Relaxed surfaces of SbNa3O4 (P2/c)

Miller indices refer to the conventional cell with roughly a = 5.8 Å, b = 6.6 Å, c = 5.4 Å, beta = 109.4°. A slab's termination, or an adsorbate's site, needn't be the most stable one. Unless it was free, the lattice is the bulk crystal's, which may come from another functional.

A (10-1) slab (18 Na, 24 O and 6 Sb atoms), relaxed in r2SCAN+rVV10:
48
Lattice="6.445 0 0 0 6.5362 0 0 0 26.6409" pbc="T T F"
O 4.384 0.502 7.309
O 0.555 4.392 7.385
Na 2.451 5.746 7.424
Na 5.622 2.439 7.521
Na 2.403 2.638 7.53
O 4.207 4.271 7.745
Sb 5.597 5.641 7.783
O 0.681 0.607 7.916
O 2.16 2.2 9.787
O 5.745 5.848 9.759
Na 3.948 0.807 9.886
Sb 0.75 0.866 9.908
Na 3.897 3.865 9.926
Na 0.736 4.008 9.907
O 5.762 2.172 9.98
O 2.154 5.896 10.151
O 0.785 0.647 11.947
O 3.616 4.345 12.11
Na 2.201 2.514 12.19
Na 5.43 2.606 12.178
Sb 2.202 5.671 12.187
Na 5.423 5.716 12.179
O 0.784 4.348 12.268
O 3.627 0.635 12.416
O 2.244 5.902 14.225
O 5.088 2.188 14.372
Na 0.448 0.821 14.462
Sb 3.67 0.865 14.454
O 2.255 2.191 14.531
Na 0.442 3.93 14.462
Na 3.67 4.022 14.451
O 5.087 5.889 14.693
O 3.718 0.64 16.49
Na 5.135 2.528 16.734
Na 1.974 2.671 16.715
O 0.109 4.365 16.661
Sb 5.122 5.67 16.733
Na 1.923 5.729 16.755
O 0.127 0.688 16.882
O 3.711 4.336 16.854
O 5.19 5.929 18.725
Sb 0.275 0.895 18.858
O 1.664 2.266 18.896
Na 3.468 3.898 19.11
Na 0.249 4.097 19.12
Na 3.421 0.791 19.217
O 5.317 2.144 19.256
O 1.487 6.035 19.332

A (010) slab (12 Na, 16 O and 4 Sb atoms), relaxed in r2SCAN+rVV10:
32
Lattice="5.4083 0 0 -1.9098 5.4128 0 0 0 26.5805" pbc="T T F"
Na 1.352 0 7.518
Na 3.101 2.706 7.72
O 4.775 1.226 7.846
O 1.427 4.187 7.846
Sb 4.056 0 9.135
Na 0.397 2.706 9.174
O 2.312 1.087 9.373
O -1.518 4.326 9.373
O 5.029 1.058 10.659
O 1.173 4.354 10.659
Sb 1.352 0 10.885
Na 3.101 2.706 10.865
O 2.055 1.234 12.207
O -1.26 4.178 12.207
Na 4.056 0 12.536
Na 0.397 2.706 12.617
Na 1.352 0 14.044
Na 3.101 2.706 13.963
O 4.759 1.234 14.373
O 1.444 4.178 14.373
Sb 4.056 0 15.696
Na 0.397 2.706 15.715
O 2.325 1.058 15.922
O -1.531 4.354 15.922
O 5.016 1.087 17.208
O 1.186 4.326 17.208
Sb 1.352 0 17.446
Na 3.101 2.706 17.407
O 2.071 1.226 18.735
O -1.277 4.187 18.735
Na 0.397 2.706 18.861
Na 4.056 0 19.063

A (011) slab (18 Na, 24 O and 6 Sb atoms), relaxed in r2SCAN+rVV10:
48
Lattice="5.7398 0 0 1.7995 8.2905 0 0 0 26.1089" pbc="T T F"
Na 6.017 2.692 7.434
Na 4.001 6.796 7.443
O 0.945 0.406 7.492
O 5.192 4.872 7.814
O 4.325 1.568 8.54
Na 3.396 3.828 8.578
O 2.012 6.241 8.654
Sb 7.133 8.222 8.739
Na 2.335 1.185 9.434
O 1.352 3.508 9.429
Sb 6.175 5.23 9.42
O 5.472 7.231 9.351
O 0.461 0.281 10.408
Na 5.273 2.391 10.543
O 4.589 4.621 10.622
Na 3.295 6.542 10.563
O 6.857 5.625 11.356
Na 2.377 3.674 11.521
Na 6.144 7.912 11.631
O 3.452 1.731 11.916
Na 1.506 0.747 12.457
Sb 5.291 5.037 12.545
O 4.362 6.738 12.515
O 5.98 3.083 12.667
O 3.7 4.085 13.442
O 5.318 0.43 13.594
Sb 4.389 2.131 13.564
Na 2.435 6.422 13.652
O 6.228 5.437 14.193
Na 5.336 7.547 14.477
Na 1.563 3.494 14.588
O 2.823 1.544 14.753
Na 0.646 0.627 15.546
O 5.092 2.547 15.487
Na 4.407 4.777 15.566
O 3.479 6.888 15.701
Sb 3.506 1.939 16.689
O 2.588 3.66 16.68
Na 1.606 5.984 16.675
O 6.007 8.228 16.757
Sb 4.347 7.237 17.37
O 1.929 0.928 17.455
Na 6.284 3.341 17.531
O 5.355 5.6 17.569
O 4.488 2.297 18.295
O 2.996 6.763 18.617
Na 5.679 0.373 18.666
Na 3.663 4.477 18.675
